Relaxed structures from a DFT study of interstitial K at the Frank partial of interstitial type in Si (Fd-3m)

They can include metastable forms and reference structures, such as a clean host or a free molecule. Learned potentials proposed many of the starting structures, and made any amorphous part.

The defect in the dipole's cell (KSi624, net moment 1 μB), relaxed in r2SCAN:
625
Lattice="20.0514 -20.3168 -0.0005 20.2121 20.3168 -0.0013 0 0 15.3992" pbc="T T T"
Si 25.348 -12.402 0.02
Si 18.632 -9.759 0.019
Si 14.101 -9.157 0.004
Si 20.881 -9.015 0.039
Si 14.126 -6.764 0.043
Si 25.56 6.778 0.045
Si 18.804 9.023 0.037
Si 25.588 9.17 0.004
Si 21.054 9.77 0.017
Si 14.34 12.408 0.014
Si 25.355 -10.062 0.058
Si 27.641 -9.539 0.101
Si 27.628 -7.161 0.112
Si 20.902 -6.665 0.079
Si 29.909 -6.638 0.105
Si 23.18 -5.982 0.098
Si 16.357 -5.894 0.069
Si 29.856 -4.276 0.122
Si 23.201 -3.605 0.134
Si 16.372 -3.514 0.12
Si 11.8 -2.805 0.121
Si 18.646 -2.736 0.131
Si 21.031 2.748 0.132
Si 27.886 2.814 0.131
Si 23.307 3.527 0.122
Si 16.451 3.61 0.141
Si 23.328 5.907 0.07
Si 16.497 5.985 0.099
Si 9.776 6.564 0.132
Si 18.776 6.672 0.08
Si 12.041 7.144 0.118
Si 12.04 9.525 0.098
Si 14.324 10.063 0.055
Si 25.477 -2.897 0.154
Si 18.703 -0.364 0.195
Si 20.976 0.377 0.196
Si 14.166 2.9 0.168
Si 9.758 4.168 0.178
Si 25.509 -0.477 0.287
Si 14.176 0.48 0.282
Si 11.919 -0.29 0.426
Si 27.772 0.295 0.45
Si 8.313 -1.34 1.473
Si 31.383 1.319 1.489
K 30.961 -2.016 1.559
Si 6.026 -1.138 1.597
Si 33.815 -1.098 1.641
Si 33.676 1.157 1.597
Si 19.755 -19.146 1.747
Si 35.906 -1.948 1.742
Si 5.962 1.124 1.655
Si 3.852 1.955 1.738
Si 37.819 1.983 1.728
Si 22.107 18.347 1.729
Si 19.962 19.16 1.746
Si 17.553 -15.993 1.836
Si 6.399 -4.775 1.839
Si 8.514 -3.637 1.84
Si 31.176 3.631 1.838
Si 33.29 4.779 1.838
Si 19.946 15.215 1.848
Si 22.142 16.005 1.832
Si 24.117 -16.061 1.869
Si 19.749 -15.206 1.854
Si 26.438 -13.252 1.945
Si 13.06 -13.207 1.867
Si 19.737 -12.876 1.898
Si 15.244 -12.229 1.888
Si 21.972 -12.156 1.919
Si 15.255 -9.87 1.926
Si 10.8 -9.569 1.891
Si 17.485 -9.018 1.948
Si 10.861 -7.194 1.887
Si 33.314 -4.701 1.858
Si 35.623 -4.241 1.852
Si 6.362 4.739 1.898
Si 28.828 7.206 1.887
Si 22.203 9.029 1.946
Si 28.891 9.582 1.89
Si 24.432 9.881 1.925
Si 17.713 12.157 1.913
Si 24.444 12.239 1.885
Si 19.949 12.884 1.894
Si 26.628 13.215 1.866
Si 13.247 13.281 1.933
Si 28.736 -10.44 2.031
Si 21.985 -9.824 1.962
Si 24.258 -9.211 1.986
Si 31.002 -7.501 2.038
Si 24.262 -6.856 2.022
Si 17.504 -6.655 1.99
Si 12.972 -6.02 1.971
Si 19.765 -5.884 2.009
Si 12.967 -3.586 2.035
Si 26.712 3.605 2.041
Si 19.918 5.895 2.008
Si 26.714 6.037 1.974
Si 13.11 6.211 2.046
Si 22.18 6.666 1.99
Si 15.39 6.832 2.02
Si 8.691 7.497 2.042
Si 15.413 9.195 1.981
Si 17.69 9.822 1.958
Si 10.955 10.438 2.029
Si 26.538 -6.261 2.05
Si 26.422 -3.871 2.105
Si 19.793 -3.52 2.052
Si 22.076 -2.791 2.072
Si 15.223 -2.728 2.052
Si 22.112 -0.415 2.128
Si 17.567 0.427 2.127
Si 24.458 2.743 2.055
Si 17.594 2.803 2.069
Si 10.794 3.161 2.137
Si 19.88 3.531 2.052
Si 13.072 3.805 2.084
Si 28.642 -3.287 2.197
Si 15.304 -0.334 2.18
Si 24.377 0.349 2.183
Si 10.884 0.724 2.424
Si 28.65 -0.686 2.553
Si 8.836 -0.068 3.334
Si 30.828 0.142 3.439
Si 5.052 -1.931 3.543
Si 34.664 1.946 3.543
Si 2.899 -1.16 3.645
Si 36.819 1.178 3.646
Si 7.163 1.596 3.573
Si 20.768 -18.342 3.677
Si 32.656 -1.5 3.68
Si 36.881 -1.134 3.669
Si 2.854 1.153 3.661
Si 18.96 18.354 3.68
Si 20.829 -15.999 3.774
Si 23.047 -15.263 3.797
Si 16.457 -15.224 3.767
Si 16.414 -12.902 3.809
Si 23.072 -12.949 3.841
Si 18.629 -12.099 3.827
Si 11.946 -10.227 3.816
Si 9.712 -6.541 3.801
Si 5.195 -4.222 3.754
Si 9.737 -4.153 3.787
Si 32.251 -3.818 3.816
Si 7.447 3.882 3.819
Si 29.955 4.162 3.792
Si 34.499 4.236 3.754
Si 29.978 6.553 3.801
Si 32.104 7.726 3.795
Si 27.745 10.24 3.815
Si 21.062 12.11 3.822
Si 27.798 12.604 3.795
Si 23.276 12.915 3.806
Si 16.619 12.962 3.834
Si 23.238 15.237 3.762
Si 16.644 15.276 3.783
Si 18.865 16.012 3.767
Si 25.353 -12.394 3.871
Si 25.365 -10.051 3.91
Si 18.631 -9.759 3.87
Si 14.101 -9.156 3.854
Si 20.88 -9.015 3.891
Si 14.125 -6.764 3.893
Si 20.901 -6.664 3.932
Si 16.357 -5.894 3.919
Si 23.328 5.907 3.919
Si 16.498 5.985 3.948
Si 18.777 6.672 3.929
Si 25.56 6.779 3.895
Si 18.805 9.023 3.887
Si 25.588 9.17 3.853
Si 21.054 9.769 3.866
Si 14.322 10.064 3.9
Si 14.338 12.41 3.856
Si 27.652 -9.521 3.954
Si 27.647 -7.139 3.975
Si 29.918 -6.559 3.978
Si 23.178 -5.981 3.955
Si 29.909 -4.158 4.034
Si 23.189 -3.602 4.01
Si 16.372 -3.514 3.97
Si 11.8 -2.805 3.97
Si 18.646 -2.736 3.982
Si 18.703 -0.364 4.045
Si 20.975 0.377 4.047
Si 21.03 2.749 3.981
Si 14.166 2.9 4.018
Si 27.868 2.855 3.994
Si 23.306 3.527 3.973
Si 16.451 3.61 3.991
Si 9.759 4.168 4.027
Si 9.777 6.564 3.982
Si 12.041 7.144 3.968
Si 12.04 9.525 3.95
Si 25.459 -2.888 4.059
Si 14.176 0.48 4.132
Si 25.468 -0.461 4.157
Si 11.918 -0.29 4.276
Si 27.696 0.373 4.372
Si 8.317 -1.34 5.321
Si 6.031 -1.138 5.444
Si 31.416 1.395 5.38
Si 5.964 1.124 5.503
Si 33.703 1.185 5.467
Si 19.759 -19.145 5.598
Si 35.903 -1.948 5.599
Si 33.82 -1.07 5.597
Si 3.855 1.956 5.585
Si 37.825 1.988 5.582
Si 22.111 18.347 5.581
Si 19.968 19.16 5.6
Si 24.119 -16.06 5.718
Si 17.557 -15.987 5.686
Si 19.753 -15.2 5.703
Si 13.065 -13.194 5.718
Si 19.744 -12.869 5.748
Si 15.248 -12.222 5.738
Si 10.8 -9.568 5.74
Si 10.861 -7.193 5.736
Si 6.4 -4.775 5.687
Si 33.326 -4.727 5.728
Si 35.626 -4.243 5.706
Si 8.514 -3.637 5.689
Si 31.178 3.685 5.708
Si 6.363 4.74 5.748
Si 33.302 4.798 5.692
Si 28.828 7.208 5.737
Si 28.891 9.584 5.739
Si 24.445 12.238 5.734
Si 19.949 12.882 5.743
Si 26.629 13.215 5.715
Si 19.945 15.214 5.696
Si 22.142 16.004 5.681
Si 26.44 -13.252 5.795
Si 21.981 -12.144 5.769
Si 15.257 -9.865 5.776
Si 21.999 -9.809 5.812
Si 24.276 -9.185 5.836
Si 17.486 -9.015 5.799
Si 17.503 -6.654 5.841
Si 12.972 -6.02 5.821
Si 26.71 6.048 5.83
Si 22.18 6.666 5.84
Si 22.203 9.028 5.795
Si 15.413 9.197 5.828
Si 17.69 9.821 5.807
Si 24.433 9.88 5.775
Si 17.713 12.156 5.762
Si 13.251 13.262 5.781
Si 28.737 -10.44 5.881
Si 31 -7.494 5.887
Si 24.294 -6.822 5.874
Si 26.575 -6.202 5.901
Si 19.763 -5.883 5.861
Si 26.603 -3.796 5.944
Si 12.967 -3.586 5.885
Si 19.785 -3.52 5.909
Si 22.063 -2.79 5.936
Si 15.222 -2.728 5.902
Si 24.453 2.745 5.91
Si 17.594 2.802 5.919
Si 19.881 3.531 5.902
Si 26.704 3.621 5.908
Si 13.072 3.805 5.933
Si 19.918 5.894 5.857
Si 13.11 6.211 5.896
Si 15.389 6.833 5.868
Si 8.693 7.498 5.891
Si 10.953 10.444 5.877
Si 28.879 -3.136 5.992
Si 22.096 -0.414 5.989
Si 15.304 -0.335 6.029
Si 17.568 0.427 5.978
Si 10.793 3.16 5.987
Si 24.352 0.35 6.054
Si 28.798 -0.697 6.307
Si 10.882 0.723 6.275
Si 8.835 -0.068 7.185
Si 30.859 0.088 7.2
Si 5.061 -1.933 7.391
Si 32.53 -1.581 7.435
Si 7.161 1.595 7.424
Si 34.678 1.974 7.407
Si 20.776 -18.339 7.524
Si 2.911 -1.16 7.491
Si 36.885 -1.136 7.522
Si 2.86 1.154 7.51
Si 36.825 1.179 7.498
Si 18.965 18.354 7.531
Si 20.832 -15.997 7.623
Si 23.049 -15.261 7.646
Si 16.466 -15.213 7.618
Si 5.197 -4.223 7.602
Si 9.736 -4.153 7.637
Si 32.242 -3.868 7.648
Si 34.507 4.258 7.612
Si 32.103 7.731 7.645
Si 27.797 12.605 7.645
Si 23.24 15.235 7.61
Si 16.65 15.273 7.634
Si 18.87 16.012 7.616
Si 16.42 -12.893 7.659
Si 23.074 -12.947 7.691
Si 25.354 -12.392 7.72
Si 18.635 -12.093 7.677
Si 11.945 -10.224 7.667
Si 18.637 -9.753 7.719
Si 14.101 -9.154 7.704
Si 20.887 -9.009 7.74
Si 14.125 -6.763 7.743
Si 9.712 -6.541 7.652
Si 7.446 3.881 7.669
Si 29.944 4.18 7.651
Si 29.973 6.565 7.658
Si 18.806 9.022 7.735
Si 25.587 9.174 7.707
Si 21.055 9.768 7.716
Si 27.744 10.242 7.666
Si 21.063 12.109 7.671
Si 14.341 12.404 7.708
Si 23.278 12.913 7.655
Si 16.622 12.959 7.683
Si 25.367 -10.049 7.758
Si 27.653 -9.519 7.801
Si 27.648 -7.137 7.819
Si 20.909 -6.659 7.781
Si 29.913 -6.552 7.824
Si 23.188 -5.973 7.802
Si 16.356 -5.893 7.77
Si 23.226 -3.598 7.846
Si 16.369 -3.514 7.822
Si 11.799 -2.806 7.82
Si 18.641 -2.735 7.836
Si 21.029 2.75 7.834
Si 27.883 2.826 7.832
Si 23.304 3.529 7.827
Si 16.451 3.609 7.84
Si 23.327 5.909 7.772
Si 16.498 5.984 7.796
Si 9.777 6.564 7.831
Si 18.777 6.671 7.778
Si 25.557 6.784 7.751
Si 12.041 7.145 7.817
Si 12.039 9.526 7.797
Si 14.324 10.06 7.75
Si 29.928 -4.153 7.872
Si 25.511 -2.887 7.878
Si 18.698 -0.364 7.9
Si 20.969 0.379 7.905
Si 14.166 2.898 7.867
Si 9.758 4.167 7.877
Si 25.504 -0.468 7.994
Si 14.176 0.479 7.981
Si 11.918 -0.29 8.125
Si 27.761 0.31 8.154
Si 8.315 -1.34 9.173
Si 31.398 1.365 9.172
Si 6.029 -1.138 9.297
Si 33.754 -1.103 9.338
Si 33.685 1.16 9.291
Si 19.769 -19.144 9.445
Si 35.862 -1.945 9.43
Si 5.962 1.123 9.354
Si 3.853 1.956 9.438
Si 37.838 1.99 9.427
Si 22.127 18.345 9.425
Si 19.989 19.162 9.439
Si 17.563 -15.985 9.535
Si 6.399 -4.775 9.538
Si 8.514 -3.637 9.539
Si 31.178 3.659 9.544
Si 33.292 4.801 9.54
Si 19.951 15.211 9.542
Si 22.147 16.003 9.529
Si 24.118 -16.06 9.568
Si 19.757 -15.198 9.553
Si 26.44 -13.251 9.644
Si 13.061 -13.191 9.567
Si 19.747 -12.867 9.598
Si 15.248 -12.221 9.588
Si 21.983 -12.143 9.619
Si 15.258 -9.864 9.626
Si 10.799 -9.567 9.591
Si 17.488 -9.014 9.648
Si 10.86 -7.192 9.587
Si 33.335 -4.732 9.568
Si 35.632 -4.244 9.555
Si 6.363 4.74 9.597
Si 28.824 7.215 9.591
Si 22.202 9.029 9.646
Si 28.888 9.588 9.592
Si 24.432 9.883 9.628
Si 17.717 12.153 9.609
Si 24.444 12.24 9.586
Si 19.952 12.88 9.591
Si 26.628 13.214 9.566
Si 13.253 13.259 9.63
Si 28.738 -10.439 9.728
Si 22.002 -9.808 9.661
Si 24.278 -9.183 9.685
Si 31 -7.492 9.729
Si 24.298 -6.82 9.722
Si 17.506 -6.652 9.69
Si 26.579 -6.202 9.747
Si 12.971 -6.02 9.671
Si 19.768 -5.881 9.709
Si 12.964 -3.586 9.736
Si 26.717 3.602 9.748
Si 19.917 5.896 9.709
Si 26.715 6.037 9.677
Si 13.11 6.208 9.743
Si 22.179 6.667 9.692
Si 15.39 6.828 9.717
Si 8.692 7.498 9.74
Si 15.416 9.189 9.675
Si 17.691 9.818 9.656
Si 10.954 10.444 9.724
Si 26.613 -3.795 9.788
Si 19.798 -3.518 9.752
Si 28.892 -3.146 9.835
Si 22.084 -2.789 9.772
Si 15.219 -2.728 9.753
Si 22.116 -0.414 9.833
Si 17.563 0.428 9.83
Si 24.461 2.742 9.758
Si 17.592 2.804 9.77
Si 10.793 3.159 9.836
Si 19.879 3.532 9.754
Si 13.071 3.803 9.782
Si 15.301 -0.334 9.881
Si 24.382 0.348 9.893
Si 28.808 -0.709 10.145
Si 10.883 0.723 10.124
Si 8.835 -0.068 11.036
Si 30.87 0.084 11.021
Si 5.057 -1.932 11.245
Si 32.539 -1.588 11.233
Si 34.683 1.97 11.219
Si 2.905 -1.161 11.346
Si 36.902 -1.137 11.331
Si 36.829 1.178 11.336
Si 7.161 1.595 11.274
Si 20.771 -18.341 11.379
Si 2.856 1.153 11.362
Si 34.508 4.253 11.447
Si 18.978 18.351 11.358
Si 20.831 -15.998 11.474
Si 23.048 -15.262 11.496
Si 16.466 -15.214 11.464
Si 16.419 -12.894 11.507
Si 23.073 -12.949 11.541
Si 18.634 -12.093 11.526
Si 11.945 -10.224 11.518
Si 9.712 -6.541 11.503
Si 5.196 -4.222 11.454
Si 9.736 -4.153 11.488
Si 32.245 -3.872 11.482
Si 7.446 3.88 11.518
Si 29.949 4.172 11.489
Si 29.975 6.56 11.502
Si 32.102 7.731 11.496
Si 27.744 10.242 11.519
Si 21.062 12.11 11.523
Si 14.348 12.388 11.548
Si 27.797 12.605 11.497
Si 23.276 12.915 11.507
Si 16.626 12.955 11.53
Si 23.239 15.237 11.462
Si 16.662 15.268 11.475
Si 18.879 16.01 11.462
Si 25.353 -12.394 11.57
Si 25.366 -10.051 11.607
Si 18.636 -9.754 11.569
Si 14.101 -9.154 11.554
Si 20.886 -9.01 11.589
Si 14.125 -6.763 11.593
Si 20.909 -6.66 11.629
Si 23.188 -5.974 11.649
Si 16.357 -5.893 11.618
Si 23.328 5.906 11.621
Si 16.497 5.986 11.648
Si 18.776 6.672 11.63
Si 25.56 6.777 11.598
Si 18.805 9.023 11.587
Si 25.588 9.17 11.555
Si 12.042 9.517 11.64
Si 21.054 9.77 11.567
Si 14.327 10.048 11.597
Si 27.652 -9.522 11.65
Si 27.648 -7.141 11.665
Si 29.914 -6.562 11.668
Si 29.933 -4.164 11.715
Si 23.225 -3.599 11.691
Si 16.371 -3.513 11.669
Si 25.509 -2.89 11.719
Si 11.798 -2.805 11.671
Si 18.645 -2.735 11.679
Si 18.703 -0.364 11.746
Si 20.976 0.377 11.747
Si 21.031 2.749 11.682
Si 27.89 2.816 11.682
Si 14.165 2.9 11.718
Si 23.308 3.526 11.674
Si 16.45 3.61 11.692
Si 9.758 4.166 11.726
Si 9.776 6.562 11.68
Si 12.042 7.139 11.664
Si 25.516 -0.472 11.845
Si 14.174 0.48 11.833
Si 11.917 -0.29 11.976
Si 27.78 0.295 12.004
Si 8.315 -1.34 13.024
Si 31.42 1.385 12.974
Si 6.029 -1.138 13.148
Si 33.857 -1.081 13.059
Si 33.706 1.177 13.115
Si 5.963 1.124 13.205
Si 19.755 -19.146 13.297
Si 35.93 -1.956 13.255
Si 3.853 1.954 13.288
Si 37.82 1.986 13.279
Si 22.109 18.348 13.278
Si 19.964 19.16 13.291
Si 24.117 -16.062 13.418
Si 17.556 -15.989 13.384
Si 19.752 -15.201 13.403
Si 13.064 -13.196 13.415
Si 19.743 -12.87 13.447
Si 15.248 -12.223 13.437
Si 10.8 -9.569 13.442
Si 10.861 -7.194 13.438
Si 6.398 -4.774 13.389
Si 33.361 -4.764 13.369
Si 35.65 -4.248 13.396
Si 8.513 -3.637 13.39
Si 31.183 3.669 13.387
Si 6.362 4.737 13.447
Si 33.302 4.795 13.384
Si 28.827 7.206 13.44
Si 28.891 9.582 13.442
Si 24.444 12.239 13.436
Si 19.95 12.883 13.443
Si 26.627 13.216 13.417
Si 19.948 15.214 13.397
Si 22.143 16.005 13.381
Si 26.438 -13.255 13.493
Si 21.979 -12.146 13.468
Si 15.257 -9.866 13.475
Si 21.997 -9.811 13.51
Si 24.274 -9.188 13.534
Si 17.486 -9.016 13.497
Si 17.504 -6.654 13.539
Si 12.972 -6.02 13.521
Si 26.716 6.032 13.525
Si 22.179 6.667 13.54
Si 22.202 9.029 13.496
Si 15.414 9.196 13.531
Si 17.69 9.821 13.508
Si 24.432 9.881 13.476
Si 17.714 12.156 13.462
Si 13.261 13.234 13.47
Si 28.735 -10.445 13.577
Si 31.007 -7.52 13.56
Si 24.292 -6.826 13.57
Si 26.573 -6.21 13.592
Si 19.765 -5.884 13.557
Si 26.598 -3.803 13.631
Si 12.967 -3.586 13.585
Si 19.791 -3.52 13.598
Si 22.072 -2.792 13.613
Si 15.222 -2.728 13.601
Si 24.461 2.738 13.606
Si 17.594 2.803 13.619
Si 19.88 3.531 13.602
Si 26.717 3.597 13.594
Si 13.071 3.805 13.633
Si 19.917 5.895 13.558
Si 13.109 6.211 13.595
Si 15.389 6.832 13.57
Si 8.69 7.494 13.59
Si 10.956 10.425 13.568
Si 28.877 -3.164 13.671
Si 22.113 -0.416 13.679
Si 15.304 -0.334 13.729
Si 24.378 0.343 13.735
Si 17.567 0.427 13.677
Si 10.793 3.161 13.687
Si 28.855 -0.719 14.008
Si 10.882 0.724 13.975
Si 30.965 0.085 14.807
Si 8.835 -0.068 14.886
Si 32.737 -1.595 14.961
Si 5.052 -1.931 15.094
Si 7.161 1.596 15.124
Si 34.652 1.949 15.087
Si 20.768 -18.344 15.226
Si 32.251 -3.92 15.249
Si 2.899 -1.16 15.195
Si 36.872 -1.135 15.202
Si 2.854 1.153 15.211
Si 36.808 1.177 15.192
Si 18.955 18.356 15.221
Si 20.827 -16.002 15.323
Si 23.044 -15.267 15.346
Si 16.459 -15.224 15.315
Si 5.195 -4.221 15.304
Si 9.737 -4.153 15.338
Si 29.951 4.157 15.34
Si 34.5 4.238 15.302
Si 32.104 7.723 15.345
Si 27.798 12.604 15.346
Si 23.238 15.237 15.313
Si 16.653 15.274 15.335
Si 18.87 16.014 15.317
Si 23.067 -12.954 15.39
Si 16.414 -12.902 15.358
Si 18.629 -12.099 15.376
Si 11.946 -10.229 15.367
Si 9.712 -6.541 15.352
Si 7.446 3.882 15.369
Si 29.979 6.549 15.353
Si 27.744 10.24 15.367
Si 21.061 12.11 15.373
Si 23.276 12.915 15.356
Si 16.622 12.96 15.383
